Relaxed structures: In2TiF6

A uniaxial stress strained In2TiF6 along [1-100]. Positive strain is tensile. Indices refer to the conventional cell of the ordered crystal (P-3m1). The atoms and the rest of the lattice relaxed, so that the only stress is the imposed one.

In2TiF6 (P-3m1), unstable to distortion according to a learned potential, relaxed in PBEsol (Quantum ESPRESSO):
{"group": "P-3m1", "cell": {"a": 5.859, "c": 4.789}, "sites": [["F", "6i", 0.1525, 0.3051, 0.7781], ["In", "2d", "1/3", "2/3", 0.3658], ["Ti", "1a", 0, 0, 0]]}

In2TiF6 (P-3m1), unstable to distortion according to a learned potential, relaxed in r2SCAN (VASP):
{"group": "P-3m1", "cell": {"a": 5.918, "c": 4.74}, "sites": [["F", "6i", 0.1517, 0.3034, 0.7754], ["In", "2d", "1/3", "2/3", 0.3635], ["Ti", "1a", 0, 0, 0]]}

In2TiF6 (P-3m1), unstable to distortion according to a learned potential, relaxed in WC (SIESTA):
{"group": "P-3m1", "cell": {"a": 5.848, "c": 4.729}, "sites": [["F", "6i", 0.1538, 0.3076, 0.7771], ["In", "2d", "1/3", "2/3", 0.32], ["Ti", "1a", 0, 0, 0]]}

In2TiF6 (P-3m1), +0.8% uniaxial strain along [1-100], relaxed in HSE06 (VASP):
{"group": "C2/m", "cell": {"a": 10.473, "b": 5.954, "c": 4.884, "beta": 90.18}, "sites": [["F", "4i", 0.1494, 0, 0.7896], ["F", "8j", 0.0716, 0.2253, 0.2208], ["In", "4i", 0.1656, 0.5, 0.6323], ["Ti", "2a", 0, 0, 0]]}

In2TiF6 (P-3m1), +0.8% uniaxial strain along [1-100], relaxed in PBEsol (Quantum ESPRESSO):
{"group": "C2/m", "cell": {"a": 10.23, "b": 5.809, "c": 4.791, "beta": 90.07}, "sites": [["F", "4i", 0.1533, 0, 0.7851], ["F", "8j", 0.0732, 0.2311, 0.2253], ["In", "4i", 0.1659, 0.5, 0.6325], ["Ti", "2a", 0, 0, 0]]}

In2TiF6 (P-3m1), +0.8% uniaxial strain along [1-100], relaxed in r2SCAN (VASP):
{"group": "C2/m", "cell": {"a": 10.333, "b": 5.862, "c": 4.747, "beta": 90.11}, "sites": [["F", "4i", 0.1522, 0, 0.7824], ["F", "8j", 0.0729, 0.2302, 0.2277], ["In", "4i", 0.166, 0.5, 0.6362], ["Ti", "2a", 0, 0, 0]]}

In2TiF6 (P-3m1), +0.8% uniaxial strain along [1-100], relaxed in WC (SIESTA):
{"group": "C2/m", "cell": {"a": 10.206, "b": 5.808, "c": 4.731, "beta": 90.28}, "sites": [["F", "4i", 0.1535, 0, 0.7811], ["F", "8j", 0.0755, 0.2324, 0.2248], ["In", "4i", 0.1668, 0.5, 0.6793], ["Ti", "2a", 0, 0, 0]]}

In2TiF6 (P-3m1), +1.6% uniaxial strain along [1-100], relaxed in HSE06 (VASP):
{"group": "C2/m", "cell": {"a": 10.556, "b": 5.882, "c": 4.895, "beta": 90.61}, "sites": [["F", "4i", 0.1508, 0, 0.8015], ["F", "8j", 0.0676, 0.2284, 0.2257], ["In", "4i", 0.1643, 0.5, 0.6398], ["Ti", "2a", 0, 0, 0]]}

In2TiF6 (P-3m1), +1.6% uniaxial strain along [1-100], relaxed in PBEsol (Quantum ESPRESSO):
{"group": "C2/m", "cell": {"a": 10.311, "b": 5.746, "c": 4.813, "beta": 90.23}, "sites": [["F", "4i", 0.1552, 0, 0.7978], ["F", "8j", 0.0686, 0.234, 0.23], ["In", "4i", 0.1654, 0.5, 0.6315], ["Ti", "2a", 0, 0, 0]]}

In2TiF6 (P-3m1), +1.6% uniaxial strain along [1-100], relaxed in r2SCAN (VASP):
{"group": "C2/m", "cell": {"a": 10.415, "b": 5.804, "c": 4.758, "beta": 90.25}, "sites": [["F", "4i", 0.1527, 0, 0.79], ["F", "8j", 0.0698, 0.233, 0.2307], ["In", "4i", 0.1651, 0.5, 0.636], ["Ti", "2a", 0, 0, 0]]}

In2TiF6 (P-3m1), +1.6% uniaxial strain along [1-100], relaxed in WC (SIESTA):
{"group": "C2/m", "cell": {"a": 10.287, "b": 5.758, "c": 4.741, "beta": 90.51}, "sites": [["F", "4i", 0.1545, 0, 0.79], ["F", "8j", 0.0721, 0.2348, 0.2285], ["In", "4i", 0.1658, 0.5, 0.6788], ["Ti", "2a", 0, 0, 0]]}

In2TiF6 (P-3m1), +2.4% uniaxial strain along [1-100], relaxed in HSE06 (VASP):
{"group": "C2/m", "cell": {"a": 10.64, "b": 5.825, "c": 4.913, "beta": 91.09}, "sites": [["F", "4i", 0.1511, 0, 0.8107], ["F", "8j", 0.0649, 0.2309, 0.2289], ["In", "4i", 0.1632, 0.5, 0.6428], ["Ti", "2a", 0, 0, 0]]}

In2TiF6 (P-3m1), +2.4% uniaxial strain along [1-100], relaxed in PBEsol (Quantum ESPRESSO):
{"group": "C2/m", "cell": {"a": 10.392, "b": 5.695, "c": 4.831, "beta": 90.39}, "sites": [["F", "4i", 0.1558, 0, 0.8066], ["F", "8j", 0.0653, 0.2363, 0.2329], ["In", "4i", 0.1647, 0.5, 0.6294], ["Ti", "2a", 0, 0, 0]]}

In2TiF6 (P-3m1), +2.4% uniaxial strain along [1-100], relaxed in r2SCAN (VASP):
{"group": "C2/m", "cell": {"a": 10.497, "b": 5.757, "c": 4.769, "beta": 90.4}, "sites": [["F", "4i", 0.1527, 0, 0.7958], ["F", "8j", 0.0674, 0.2352, 0.2328], ["In", "4i", 0.1645, 0.5, 0.6343], ["Ti", "2a", 0, 0, 0]]}

In2TiF6 (P-3m1), +2.4% uniaxial strain along [1-100], relaxed in WC (SIESTA):
{"group": "C2/m", "cell": {"a": 10.368, "b": 5.736, "c": 4.734, "beta": 90.61}, "sites": [["F", "4i", 0.1538, 0, 0.7916], ["F", "8j", 0.0711, 0.2358, 0.2294], ["In", "4i", 0.1654, 0.5, 0.6791], ["Ti", "2a", 0, 0, 0]]}

In2TiF6 (P-3m1), +2.4% uniaxial strain along [1-100], other dimensions held, relaxed in HSE06 (VASP):
{"group": "C2/m", "cell": {"a": 10.639, "b": 5.998, "c": 4.882, "beta": 90.0}, "sites": [["F", "4i", 0.1475, 0, 0.7897], ["F", "8j", 0.0699, 0.2238, 0.2217], ["In", "4i", 0.1653, 0.5, 0.5879], ["Ti", "2a", 0, 0, 0]]}

In2TiF6 (P-3m1), +2.4% uniaxial strain along [1-100], other dimensions held, relaxed in PBEsol (Quantum ESPRESSO):
{"group": "C2/m", "cell": {"a": 10.392, "b": 5.859, "c": 4.789, "beta": 90.0}, "sites": [["F", "4i", 0.1518, 0, 0.7875], ["F", "8j", 0.071, 0.2296, 0.2267], ["In", "4i", 0.1656, 0.5, 0.6073], ["Ti", "2a", 0, 0, 0]]}

In2TiF6 (P-3m1), +2.4% uniaxial strain along [1-100], other dimensions held, relaxed in r2SCAN (VASP):
{"group": "C2/m", "cell": {"a": 10.497, "b": 5.918, "c": 4.74, "beta": 90.0}, "sites": [["F", "4i", 0.1503, 0, 0.7825], ["F", "8j", 0.0714, 0.2286, 0.2282], ["In", "4i", 0.1654, 0.5, 0.6159], ["Ti", "2a", 0, 0, 0]]}

In2TiF6 (P-3m1), +2.4% uniaxial strain along [1-100], other dimensions held, relaxed in WC (SIESTA):
{"group": "C2/m", "cell": {"a": 10.368, "b": 5.845, "c": 4.737, "beta": 90.0}, "sites": [["F", "4i", 0.1523, 0, 0.7829], ["F", "8j", 0.0733, 0.2316, 0.2249], ["In", "4i", 0.1656, 0.5, 0.6784], ["Ti", "2a", 0, 0, 0]]}
